Relaxed structures from a DFT study of one HF molecule in porous organosilicate glass (SiCOH) with two methyl groups to three Si (modelled as Si27C18O45H54)

They can include metastable forms, forms that only their symmetry keeps from distorting, and reference structures, such as a clean host or a free molecule. Many lattices were held, and may come from another functional. Learned potentials proposed many of the starting structures, and made any amorphous part.

A cell of the film with one added HF (18 C, 1 F, 55 H, 45 O and 27 Si atoms), relaxed in r2SCAN+rVV10:
146
Lattice="12.8993 0.5674 -0.1927 0.5635 13.8189 0.6323 -0.2116 0.6282 13.1266" pbc="T T T"
H 8.177 2.702 0.054
O 0.876 2.875 0.425
H 3.917 0.403 0.617
O 10.276 6.713 0.607
C 7.641 2.077 0.776
O 1.113 12.294 0.768
Si 8.198 14.151 0.837
H 6.634 2.482 0.908
O 7.085 10.646 1.007
O 9.677 13.493 1.035
O 2.066 6.02 1.261
O 0.848 0.593 1.711
H 8.168 2.158 1.733
O 11.019 11.324 1.662
O 7.126 13.24 1.657
Si 0.563 2.169 1.837
H 4.375 11.754 1.83
O 12.514 6.657 2.002
O 11.917 3.039 2.055
Si 10.889 6.628 2.116
Si 10.677 12.849 2.125
Si 6.796 11.726 2.182
Si 0.76 12.923 2.226
O 12.047 13.694 2.171
H 1.125 8.794 2.297
Si 1.171 6.378 2.573
O 10.468 5.173 2.736
C 5.037 11.628 2.694
H 10.627 8.956 2.85
O 1.525 2.79 2.989
H 9.15 8.027 3.133
C 1.419 8.115 3.104
H 4.822 10.655 3.146
C 10.243 7.983 3.17
Si 11.257 3.881 3.285
H 2.465 8.31 3.359
O 7.799 11.383 3.422
H 2.435 11.534 3.364
H 4.803 12.404 3.43
C 1.393 11.811 3.541
H 0.802 10.89 3.565
O 10.003 12.844 3.59
H 7.254 2.815 3.685
O 1.612 5.345 3.755
H 0.809 8.347 3.982
H 5.655 2.172 4.095
O 10.231 2.946 4.098
Si 1.203 3.847 4.191
H 10.538 7.823 4.212
O 12.489 4.339 4.261
Si 8.741 12.229 4.443
C 6.639 2.429 4.501
H 1.324 12.281 4.526
H 12.633 1.132 4.606
H 11.927 13.778 4.826
O 7.849 13.469 5.008
H 2.417 0.436 5.163
H 6.499 3.241 5.222
Si 7.418 0.972 5.312
Si 10.425 1.899 5.347
H 9.954 10.327 5.398
O 2.009 3.46 5.519
O 8.998 1.201 5.612
C 12.281 14.466 5.595
C 9.384 11.172 5.795
H 3.939 0.984 5.889
C 2.88 0.797 6.088
H 8.574 10.777 6.416
H 10.046 11.754 6.445
H 12.548 13.893 6.489
O 6.703 0.678 6.74
Si 2.041 2.318 6.69
O 10.805 2.757 6.668
H 12.239 5.474 6.744
O 0.51 1.978 7.106
H 3.381 13.816 7.466
Si 12.073 3.185 7.585
C 12.17 5.015 7.735
H 8.03 3.325 7.878
O 2.791 2.987 7.963
Si 6.634 1.322 8.229
H 11.277 5.412 8.229
O 5.224 2.111 8.368
H 8.992 2.002 8.537
H 0.143 4.748 8.516
H 11.915 12.319 8.45
C 8.013 2.489 8.585
O 11.848 2.471 9.033
Si 3.873 2.611 9.112
H 10.303 12.146 9.175
C 11.292 12.598 9.305
H 11.186 13.689 9.306
H 4.548 4.927 9.524
H 7.884 2.898 9.593
F 9.559 9.373 9.891
O 7.222 13.893 9.905
O 3.274 1.382 9.998
C 4.208 4.093 10.148
H 9.548 5.855 10.284
H 10.224 8.914 10.392
Si 12.085 2.673 10.618
H 3.307 4.415 10.682
O 12.392 10.404 10.789
H 4.99 3.889 10.888
Si 12.052 12.012 10.861
O -0.014 3.523 11.009
H 8.486 7.076 11
H 3.655 7.406 11.146
H 7.426 9.16 11.072
H 9.814 3.431 11.169
C 9.183 6.266 11.231
O 0.154 0.951 11.394
H 9.983 1.682 11.382
O 0.55 12.21 11.376
Si 6.982 13.522 11.448
C 10.486 2.645 11.527
O 11.283 8.143 11.497
H 8.629 5.48 11.754
H 5.862 9.57 11.798
O 7.687 12.11 11.757
O 5.404 13.402 11.787
O 1.353 5.531 12.028
Si 12.357 9.295 11.962
C 6.917 9.378 12.015
Si 4.065 14.307 11.971
O 11.044 12.218 12.142
O 2.841 13.246 12.123
C 3.612 7.251 12.228
Si 0.202 4.437 12.319
Si 10.57 6.861 12.27
O 0.905 8.101 12.411
Si 1.246 13.286 12.352
O 7.627 14.701 12.375
O 11.705 5.727 12.497
H 4.295 6.435 12.482
H 10.631 2.78 12.605
H 4.483 2.252 12.731
H 3.974 8.161 12.717
H 6.982 8.501 12.665
C 3.613 1.591 12.809
Si 1.91 6.871 12.78
Si 7.681 10.851 12.787
H 2.721 2.223 12.875
O 9.234 10.551 13.184
O 11.8 9.998 13.324
Si 10.693 11.2 13.361

A cell of the film with one added HF (18 C, 1 F, 55 H, 45 O and 27 Si atoms), relaxed in r2SCAN+rVV10:
146
Lattice="12.8993 0.5674 -0.1927 0.5635 13.8189 0.6323 -0.2116 0.6282 13.1266" pbc="T T T"
H 8.099 2.739 0.02
Si 7.576 0.365 0.208
O 0.884 2.974 0.437
H 3.861 0.436 0.6
O 10.155 6.735 0.622
C 7.56 2.12 0.745
O 1.013 12.372 0.738
H 6.547 2.517 0.857
O 6.993 10.689 1.02
O 9.623 13.545 1.064
O 1.893 6.062 1.226
O 0.813 0.66 1.669
H 8.073 2.223 1.707
O 11.012 11.4 1.676
O 7.069 13.281 1.673
Si 0.537 2.234 1.831
H 4.322 11.813 1.889
O 11.886 3.104 2.023
O 12.38 6.736 2.05
Si 10.756 6.656 2.135
Si 10.641 12.916 2.145
Si 6.74 11.771 2.204
Si 0.705 12.997 2.206
O 11.997 13.784 2.191
H 1.037 8.848 2.297
Si 1.048 6.431 2.573
O 10.377 5.185 2.746
C 4.991 11.684 2.748
H 10.398 8.974 2.846
O 1.482 2.826 3.01
C 1.343 8.163 3.095
H 8.962 7.99 3.152
C 10.056 7.99 3.183
H 4.774 10.713 3.204
Si 11.2 3.902 3.269
H 2.398 8.34 3.322
H 2.388 11.589 3.315
O 7.775 11.416 3.414
H 0.751 10.963 3.541
C 1.352 11.878 3.507
H 4.769 12.464 3.483
O 9.974 12.889 3.614
H 7.211 2.841 3.706
O 1.522 5.39 3.733
H 0.761 8.403 3.991
H 5.609 2.226 4.147
O 10.195 2.924 4.056
Si 1.136 3.894 4.199
H 10.365 7.857 4.225
O 12.421 4.365 4.255
Si 8.703 12.267 4.446
C 6.605 2.463 4.534
H 1.303 12.347 4.493
H 12.608 1.157 4.637
H 11.918 13.777 4.883
O 7.797 13.5 4.999
H 2.322 0.51 5.156
Si 7.381 0.991 5.32
Si 10.386 1.919 5.34
H 6.494 3.275 5.261
H 9.907 10.363 5.409
O 1.941 3.529 5.533
O 8.965 1.206 5.607
C 12.26 14.49 5.636
C 9.331 11.206 5.803
H 3.847 1.035 5.892
C 2.784 0.856 6.087
H 8.509 10.808 6.406
H 9.984 11.787 6.463
H 12.53 13.946 6.546
O 10.738 2.819 6.64
O 6.677 0.669 6.747
Si 1.97 2.386 6.705
H 12.054 5.55 6.695
O 0.438 2.066 7.132
H 3.277 13.869 7.457
Si 11.984 3.28 7.573
C 12.063 5.109 7.696
H 8.008 3.308 7.905
O 2.749 3.024 7.975
Si 6.582 1.32 8.233
H 11.201 5.503 8.245
O 5.177 2.12 8.339
H 0.072 4.877 8.399
H 11.79 12.398 8.452
H 8.943 1.971 8.571
C 7.971 2.47 8.608
O 11.732 2.577 9.024
Si 3.835 2.619 9.107
H 10.179 12.364 9.201
C 11.208 12.719 9.322
H 11.196 13.815 9.331
F 1.765 6.101 9.443
H 7.836 2.877 9.617
H 4.394 4.956 9.594
O 7.144 13.892 9.912
O 3.237 1.371 9.971
C 4.211 4.058 10.191
H 1.518 5.839 10.323
H 9.524 5.847 10.302
Si 12.008 2.72 10.607
H 5.098 3.861 10.803
O 12.8 4.14 10.842
O 12.23 10.452 10.758
H 3.374 4.273 10.863
Si 11.959 12.067 10.86
H 8.443 7.077 10.969
H 9.745 3.438 11.226
C 9.134 6.273 11.232
H 3.578 7.392 11.152
H 7.426 9.133 11.151
O 0.103 0.987 11.312
H 9.934 1.685 11.39
O 0.479 12.225 11.368
Si 6.914 13.522 11.456
C 10.431 2.65 11.551
O 11.262 8.126 11.556
H 8.562 5.498 11.752
O 7.61 12.1 11.751
O 5.341 13.405 11.811
Si 12.258 9.341 11.936
H 5.857 9.506 11.87
O 1.198 5.638 11.967
Si 4.002 14.318 11.961
C 6.918 9.362 12.093
O 10.964 12.291 12.15
O 2.771 13.266 12.113
C 3.522 7.254 12.236
Si 0.1 4.487 12.345
Si 10.496 6.89 12.295
Si 1.173 13.325 12.32
O 0.856 8.23 12.365
O 7.578 14.694 12.379
H 4.162 6.41 12.51
H 10.593 2.759 12.63
O 11.598 5.721 12.579
H 4.406 2.287 12.7
H 3.916 8.153 12.72
C 3.544 1.617 12.789
Si 1.796 6.967 12.762
H 7.022 8.503 12.761
Si 7.625 10.883 12.831
H 2.646 2.239 12.857
O 9.178 10.638 13.248
O 11.741 10.063 13.31
Si 10.65 11.272 13.38

A cell of the film with one added HF (18 C, 1 F, 55 H, 45 O and 27 Si atoms), relaxed in r2SCAN+rVV10:
146
Lattice="12.5733 0.129 0.0919 0.1428 13.7754 0.4231 0.101 0.4051 12.913" pbc="T T T"
C 9.569 1.612 0.316
O 2.707 4.628 0.275
Si 7.81 1.111 0.375
O 0.214 2.265 0.503
H 9.876 5.539 0.578
Si 1.931 5.954 0.759
O 0.474 8.848 0.76
O 6.902 2.303 1.019
O 0.349 5.599 0.955
H 9.965 1.804 1.318
H 10.446 4.004 1.254
Si 11.517 8.714 1.342
O 2.841 10.671 1.301
O 6.175 11.481 1.308
Si 5.334 2.521 1.387
C 10.221 5.046 1.494
O 2.243 1.117 1.667
O 7.774 13.556 1.699
Si 10.076 11.327 1.761
Si 0.759 1.701 1.909
O 4.819 1.142 2.103
H 5.488 4.876 2.087
Si 11.719 5.885 2.137
O 10.935 10.003 2.101
H 9.405 5.061 2.221
H 3.692 6.885 2.211
C 2.636 6.623 2.323
O 8.582 11.145 2.334
Si 7.281 12.143 2.311
O 11.451 7.477 2.37
O 10.803 12.596 2.417
C 5.128 3.943 2.532
Si 3.426 0.483 2.572
O 12.391 0.662 2.574
H 2.088 7.529 2.604
H 4.068 4.073 2.774
Si 3.003 11.182 2.825
O 3.662 12.668 2.794
O 0.82 2.897 2.996
H 2.545 5.907 3.146
H 7.975 2.78 3.255
H 5.023 9.866 3.301
H 5.672 3.775 3.466
O 1.515 11.262 3.483
O 12.193 5.301 3.586
Si 11.401 13.478 3.615
O 10.063 0.577 3.837
C 4.054 10.017 3.785
H 3.561 9.044 3.872
O 3.133 0.82 4.126
O 10.941 3.056 4.073
Si 12.384 3.783 4.106
C 6.733 12.333 4.052
H 5.829 12.934 4.156
C 8.144 2.606 4.322
H 6.573 11.364 4.531
Si 9.84 1.986 4.622
H 7.545 12.84 4.587
H 7.398 1.887 4.677
H 4.231 10.395 4.798
O 12.051 12.551 4.768
H 7.979 3.545 4.86
Si 0.878 11.632 4.938
Si 2.554 0.239 5.535
O 0.434 3.668 5.499
H 12.456 9.581 5.5
O 1.933 12.602 5.709
C 0.553 10.132 5.943
O 1.461 1.298 6.093
O 10.126 1.731 6.195
H 1.481 9.593 6.161
H 4.886 13.164 6.592
Si 0.898 2.682 6.721
H 4.43 0.913 6.996
H 10.143 4.756 7.034
H 12.658 10.521 6.989
H 8.912 13.044 7.14
C 4.111 13.748 7.101
H 3.098 3.664 7.196
F 6.876 1.938 7.522
Si 10.534 2.406 7.618
H 10.535 12.544 7.607
O 12.16 2.472 7.714
C 2.168 3.514 7.755
H 8.699 4.008 7.755
C 9.79 4.074 7.816
C 9.506 12.645 7.968
H 3.807 13.19 7.99
H 1.82 4.494 8.095
H 7.123 1.311 8.204
H 9.128 11.648 8.218
H 2.401 2.917 8.645
O 10.011 1.399 8.78
H 10.054 4.512 8.784
H 0.39 13.547 9.026
H 10.562 7.991 9.191
H 1.552 12.209 9.182
H 2.098 13.895 9.271
Si 9.412 13.752 9.43
C 1.292 13.208 9.548
H 5.001 1.648 9.711
O 7.823 14.065 9.77
H 12.568 3.811 9.908
H 4.604 4.151 9.964
H 4.702 13.708 10.045
H 3.423 5.454 10.181
C 10.304 7.823 10.24
C 5.021 0.697 10.253
H 9.218 7.908 10.343
H 10.593 6.8 10.5
C 4.181 4.851 10.691
O 10.074 13.095 10.748
H 11.191 3.341 10.909
C 12.212 3.733 10.939
O 10.738 10.553 10.925
H 4.982 5.524 11.014
O 0.212 8.741 11.122
Si 6.877 13.995 11.127
H 4.405 0.805 11.153
Si 11.157 9.027 11.323
O 0.581 0.961 11.435
H 12.189 4.736 11.382
H 6.899 9.428 11.396
Si 1.043 13.232 11.369
O 2.295 2.946 11.639
Si 10.823 12.004 11.65
O 6.96 12.477 11.703
O 7.369 1.242 11.78
Si 0.736 2.519 11.844
O 2.389 10.046 11.887
O 12.37 12.396 11.883
Si 3.455 3.973 12.134
O 4.636 11.382 12.213
O 2.356 12.678 12.159
Si 1.346 8.882 12.28
C 6.972 9.749 12.439
O 2.135 7.482 12.478
H 9.79 2.929 12.638
Si 3.083 11.314 12.63
H 8.03 9.775 12.719
Si 6.2 11.402 12.661
H 10.284 1.232 12.774
O 4.604 3.14 12.92
O 10.759 8.792 12.903
H 6.476 8.997 13.061
O 10.077 11.944 13.076

A cell of the film with one added HF (18 C, 1 F, 55 H, 45 O and 27 Si atoms), relaxed in r2SCAN+rVV10:
146
Lattice="12.5733 0.129 0.0919 0.1428 13.7754 0.4231 0.101 0.4051 12.913" pbc="T T T"
Si 7.797 1.079 0.332
C 9.553 1.591 0.316
O 2.678 4.604 0.27
O 0.192 2.277 0.521
H 9.876 5.578 0.579
Si 1.919 5.938 0.762
O 0.495 8.846 0.774
O 6.874 2.271 0.94
O 0.333 5.606 0.97
H 9.93 1.762 1.328
Si 5.319 2.528 1.338
H 10.388 4.04 1.294
O 2.85 10.682 1.301
Si 11.537 8.741 1.36
O 6.162 11.376 1.375
C 10.195 5.094 1.509
O 7.708 13.51 1.61
O 2.229 1.134 1.683
Si 10.107 11.36 1.757
Si 0.749 1.728 1.928
H 5.524 4.904 1.928
O 4.808 1.185 2.122
O 10.982 10.049 2.11
H 9.369 5.154 2.224
Si 11.706 5.912 2.151
H 3.692 6.853 2.214
C 2.634 6.597 2.326
O 8.61 11.15 2.316
Si 7.283 12.109 2.306
C 5.17 3.998 2.429
O 11.455 7.508 2.39
O 10.791 12.643 2.435
Si 3.421 0.504 2.579
O 12.381 0.701 2.619
H 2.092 7.506 2.611
H 4.122 4.152 2.702
Si 3.006 11.208 2.82
O 3.674 12.691 2.782
O 0.822 2.938 3
H 8.08 2.875 3.076
H 2.539 5.88 3.147
H 5.747 3.865 3.347
H 5.011 9.886 3.336
O 1.513 11.307 3.467
O 12.172 5.329 3.602
Si 11.394 13.506 3.645
C 4.038 10.047 3.806
O 10.058 0.595 3.886
H 3.538 9.078 3.898
O 3.132 0.824 4.137
C 8.146 2.67 4.148
O 10.958 3.066 4.109
Si 12.389 3.815 4.119
C 6.774 12.361 4.051
H 5.874 12.969 4.146
H 7.363 1.945 4.397
Si 9.803 2.034 4.606
H 6.612 11.407 4.56
H 7.596 12.877 4.561
H 7.933 3.598 4.689
H 4.204 10.436 4.817
O 12.045 12.56 4.78
Si 0.877 11.642 4.931
Si 2.532 0.252 5.541
O 0.456 3.707 5.505
H 12.475 9.576 5.46
O 1.928 12.607 5.717
C 0.565 10.125 5.914
O 1.43 1.312 6.077
H 1.496 9.592 6.129
O 9.926 1.843 6.207
H 4.892 13.256 6.627
Si 0.85 2.683 6.719
H 12.662 10.499 6.961
H 4.329 0.958 7.075
H 10.115 4.833 7.124
H 9.076 12.969 7.12
C 4.074 13.782 7.132
H 3.02 3.673 7.286
Si 10.443 2.453 7.628
O 12.074 2.452 7.637
H 10.73 12.629 7.623
C 2.083 3.486 7.819
H 8.692 4.134 7.938
C 9.786 4.145 7.911
C 9.688 12.633 7.962
H 3.776 13.182 7.994
H 1.712 4.45 8.182
H 9.405 11.604 8.208
H 2.307 2.868 8.695
O 9.94 1.433 8.779
H 10.127 4.54 8.872
H 1.525 12.283 9.145
H 0.369 13.634 9.081
H 10.545 7.954 9.233
H 2.088 13.959 9.298
Si 9.459 13.726 9.423
C 1.282 13.267 9.563
H 5.054 1.539 9.682
O 7.875 13.86 9.78
H 12.502 3.688 9.897
H 4.58 4.122 9.959
H 4.728 13.601 10.042
H 3.389 5.428 10.147
C 5.061 0.594 10.235
F 7.455 3.517 10.349
C 10.287 7.815 10.287
H 9.203 7.916 10.389
H 10.561 6.794 10.57
C 4.144 4.831 10.669
O 10.227 13.138 10.73
H 7.445 2.708 10.853
H 11.133 3.204 10.899
C 12.142 3.627 10.927
O 10.738 10.555 10.932
H 4.947 5.501 10.989
H 4.454 0.724 11.138
O 0.209 8.738 11.138
Si 6.921 13.892 11.093
H 12.085 4.643 11.337
Si 11.154 9.031 11.344
H 6.971 9.399 11.416
Si 1.079 13.207 11.389
O 0.583 0.903 11.528
O 2.245 2.939 11.623
Si 10.884 12.006 11.648
O 7.405 1.254 11.688
O 7.002 12.448 11.827
Si 0.701 2.483 11.863
O 2.405 10.024 11.893
O 12.451 12.313 11.901
Si 3.416 3.959 12.11
O 2.428 12.662 12.121
O 4.672 11.311 12.228
Si 1.352 8.871 12.287
O 2.13 7.465 12.482
C 7.014 9.693 12.47
Si 3.113 11.289 12.627
H 9.764 2.927 12.666
Si 6.222 11.332 12.714
H 10.285 1.234 12.761
H 8.065 9.721 12.776
O 4.561 3.105 12.885
O 10.764 8.823 12.93
H 6.511 8.919 13.058
O 10.127 11.987 13.073

A cell of the film with one added HF (18 C, 1 F, 55 H, 45 O and 27 Si atoms), relaxed in r2SCAN+rVV10:
146
Lattice="12.5733 0.129 0.0919 0.1428 13.7754 0.4231 0.101 0.4051 12.913" pbc="T T T"
O 2.67 4.62 0.246
Si 7.792 1.056 0.327
C 9.535 1.611 0.32
H 6.383 8.518 0.322
O 0.204 2.288 0.522
H 9.832 5.525 0.614
Si 1.907 5.956 0.731
O 0.475 8.847 0.749
O 6.853 2.312 0.863
O 0.328 5.616 0.961
H 9.907 1.786 1.333
Si 5.279 2.501 1.309
H 10.405 4.02 1.346
Si 11.517 8.747 1.339
O 2.834 10.634 1.306
O 6.173 11.451 1.348
C 10.197 5.075 1.543
O 2.246 1.149 1.68
O 7.707 13.586 1.748
Si 10.101 11.381 1.755
Si 0.764 1.738 1.927
H 5.483 4.863 1.937
O 4.829 1.126 2.063
Si 11.705 5.92 2.147
H 3.705 6.883 2.139
O 10.965 10.057 2.088
H 9.389 5.133 2.278
C 2.648 6.633 2.275
O 8.607 11.184 2.322
Si 7.275 12.136 2.333
C 5.129 3.95 2.426
O 11.441 7.515 2.373
O 10.806 12.65 2.441
Si 3.432 0.478 2.554
O 12.404 0.705 2.617
H 2.116 7.549 2.556
H 4.079 4.097 2.699
Si 2.992 11.175 2.818
O 3.641 12.666 2.758
O 0.837 2.946 3
H 8.121 2.896 3.021
H 2.565 5.927 3.107
H 5.705 3.802 3.342
H 5.015 9.879 3.328
O 1.504 11.267 3.478
O 12.197 5.347 3.598
Si 11.412 13.515 3.646
C 4.044 10.034 3.805
O 10.081 0.612 3.886
H 3.555 9.06 3.907
O 3.187 0.81 4.117
C 8.162 2.684 4.093
O 10.974 3.086 4.108
Si 12.407 3.833 4.115
C 6.733 12.295 4.081
H 5.797 12.845 4.187
H 7.379 1.951 4.319
Si 9.812 2.055 4.587
H 7.929 3.608 4.631
H 6.621 11.316 4.554
H 7.518 12.839 4.62
H 4.216 10.431 4.812
O 12.06 12.572 4.785
Si 0.884 11.642 4.939
Si 2.565 0.252 5.519
O 0.47 3.718 5.504
H 12.457 9.598 5.522
O 1.955 12.612 5.694
O 1.465 1.323 6.038
C 0.563 10.149 5.955
O 9.899 1.879 6.193
H 1.49 9.608 6.168
H 4.906 13.234 6.642
Si 0.866 2.675 6.701
H 12.676 10.547 7.003
H 4.358 0.961 7.053
H 10.246 4.859 7.108
H 9.121 12.971 7.124
C 4.092 13.784 7.127
H 3.018 3.681 7.302
O 12.086 2.411 7.601
Si 10.456 2.466 7.606
H 10.784 12.69 7.633
C 2.081 3.47 7.827
H 8.771 4.229 7.863
C 9.864 4.185 7.883
C 9.742 12.661 7.97
H 3.775 13.208 7.999
H 1.696 4.421 8.21
H 9.492 11.625 8.221
H 2.309 2.835 8.69
O 9.918 1.477 8.768
H 10.195 4.567 8.853
H 0.398 13.618 9.094
H 10.493 8.022 9.204
H 1.562 12.276 9.173
H 2.112 13.955 9.332
Si 9.471 13.754 9.424
C 1.307 13.258 9.587
H 5.036 1.479 9.697
O 7.886 13.854 9.771
H 12.465 3.672 9.896
H 4.511 4.13 9.908
H 4.739 13.535 10.041
C 5.065 0.528 10.239
H 3.453 5.525 10.187
C 10.248 7.863 10.259
H 9.164 7.955 10.378
H 10.529 6.839 10.523
C 4.162 4.842 10.663
O 10.255 13.19 10.734
H 11.104 3.145 10.889
C 12.097 3.6 10.924
O 10.713 10.593 10.933
H 5.027 5.423 10.998
H 4.46 0.638 11.146
O 0.178 8.766 11.109
Si 6.933 13.838 11.09
H 12.006 4.613 11.333
Si 11.123 9.062 11.326
Si 1.086 13.203 11.412
O 0.588 0.904 11.539
O 2.216 2.972 11.584
H 6.897 9.269 11.551
O 7.398 1.121 11.742
Si 10.879 12.039 11.654
O 7.009 12.348 11.744
Si 0.686 2.487 11.858
O 2.387 10.03 11.874
O 12.45 12.318 11.919
Si 3.395 3.972 12.086
O 4.666 11.292 12.245
O 2.426 12.659 12.159
Si 1.325 8.882 12.256
O 2.096 7.468 12.436
F 7.538 4.968 12.57
C 6.978 9.643 12.576
Si 3.107 11.272 12.635
H 9.736 2.948 12.668
Si 6.223 11.311 12.716
H 10.279 1.262 12.768
H 8.039 9.673 12.846
O 4.519 3.091 12.865
O 10.742 8.836 12.91
H 7.376 4.135 13.007
O 10.111 12.032 13.074

A cell of the film with one added HF (18 C, 1 F, 55 H, 45 O and 27 Si atoms), relaxed in r2SCAN+rVV10:
146
Lattice="12.5733 0.129 0.0919 0.1428 13.7754 0.4231 0.101 0.4051 12.913" pbc="T T T"
Si 7.793 1.111 0.309
C 9.55 1.635 0.322
O 2.553 4.549 0.302
O 0.169 2.246 0.516
H 9.741 5.644 0.687
Si 1.832 5.884 0.832
O 0.495 8.834 0.822
O 6.862 2.317 0.891
O 0.225 5.648 0.965
H 9.909 1.81 1.341
Si 5.315 2.56 1.313
O 2.859 10.69 1.279
O 6.182 11.445 1.336
H 10.264 4.1 1.384
Si 11.526 8.767 1.405
C 10.092 5.157 1.603
O 2.24 1.169 1.674
Si 10.124 11.407 1.74
O 7.726 13.585 1.671
Si 0.755 1.741 1.928
H 5.438 4.95 1.856
O 4.818 1.215 2.107
O 10.995 10.098 2.121
Si 11.633 5.954 2.195
H 3.602 6.761 2.285
O 8.627 11.203 2.291
Si 7.293 12.158 2.295
C 5.162 4.037 2.394
H 9.296 5.226 2.351
C 2.546 6.505 2.408
O 10.818 12.694 2.404
O 11.425 7.551 2.455
Si 3.435 0.524 2.557
O 12.421 0.716 2.671
H 4.125 4.144 2.728
H 2.005 7.406 2.718
O 3.679 12.713 2.743
Si 3.026 11.224 2.793
H 8.096 2.848 3.039
O 0.818 2.983 2.966
H 2.455 5.767 3.211
H 5.797 3.949 3.279
H 5.037 9.908 3.29
O 1.534 11.312 3.445
O 12.151 5.349 3.618
Si 11.414 13.512 3.648
C 4.068 10.065 3.77
O 10.081 0.593 3.906
H 3.569 9.095 3.855
C 6.768 12.344 4.045
O 3.146 0.822 4.12
C 8.154 2.662 4.115
O 10.967 3.069 4.109
Si 12.39 3.829 4.111
H 5.851 12.924 4.154
H 7.372 1.938 4.368
H 6.631 11.373 4.528
Si 9.808 2.038 4.599
H 7.933 3.598 4.638
H 7.574 12.869 4.573
H 4.241 10.445 4.783
O 12.047 12.527 4.76
Si 0.892 11.631 4.908
H 12.517 9.551 5.424
Si 2.544 0.247 5.52
O 0.478 3.715 5.488
O 1.928 12.609 5.699
C 0.599 10.105 5.882
O 1.449 1.316 6.055
H 1.538 9.581 6.091
O 9.912 1.872 6.205
H 4.889 13.218 6.615
Si 0.871 2.685 6.697
H 12.695 10.466 6.931
H 4.357 0.943 7.038
H 10.169 4.842 7.142
H 9.072 13.001 7.087
C 4.083 13.768 7.112
H 3.036 3.68 7.271
Si 10.463 2.454 7.622
O 12.092 2.453 7.609
H 10.734 12.663 7.564
C 2.1 3.486 7.804
H 8.731 4.166 7.93
C 9.825 4.154 7.923
C 9.697 12.657 7.916
H 3.776 13.19 7.986
H 9.422 11.623 8.148
H 1.726 4.446 8.174
H 2.327 2.861 8.675
O 9.97 1.433 8.774
H 10.172 4.541 8.886
H 1.535 12.347 9.072
H 0.378 13.697 9.082
H 10.535 7.879 9.301
H 2.1 14.012 9.301
Si 9.478 13.722 9.399
C 1.295 13.308 9.539
H 5.07 1.538 9.653
O 7.902 13.869 9.761
H 12.501 3.61 9.885
H 4.461 4.204 9.96
H 4.756 13.598 10.02
C 5.086 0.595 10.21
H 3.256 5.478 10.203
C 10.28 7.757 10.358
H 9.195 7.855 10.462
C 4.033 4.888 10.699
H 10.562 6.744 10.661
O 10.268 13.1 10.679
H 11.125 3.032 10.829
C 12.105 3.513 10.899
O 10.739 10.511 10.942
H 4.817 5.575 11.031
H 4.477 0.727 11.111
Si 6.948 13.898 11.081
O 0.202 8.683 11.194
H 11.975 4.518 11.32
Si 11.143 8.997 11.389
Si 1.109 13.164 11.362
H 7.033 9.335 11.504
O 0.602 0.83 11.572
O 2.215 2.906 11.612
Si 10.91 11.98 11.619
O 7.424 1.198 11.704
O 12.49 12.247 11.843
O 7.004 12.417 11.752
Si 0.682 2.419 11.864
O 2.424 9.962 11.913
O 2.471 12.599 12.048
Si 3.348 3.953 12.124
O 4.711 11.236 12.218
Si 1.338 8.858 12.337
H 3.793 7.598 12.425
F 4.741 7.578 12.538
C 7.119 9.708 12.529
O 2.147 7.448 12.565
Si 3.155 11.246 12.604
H 9.779 2.966 12.668
Si 6.267 11.322 12.695
H 10.29 1.272 12.787
H 8.181 9.816 12.774
O 4.525 3.133 12.878
O 10.76 8.825 12.978
O 10.169 12.009 13.051
H 6.681 8.955 13.188
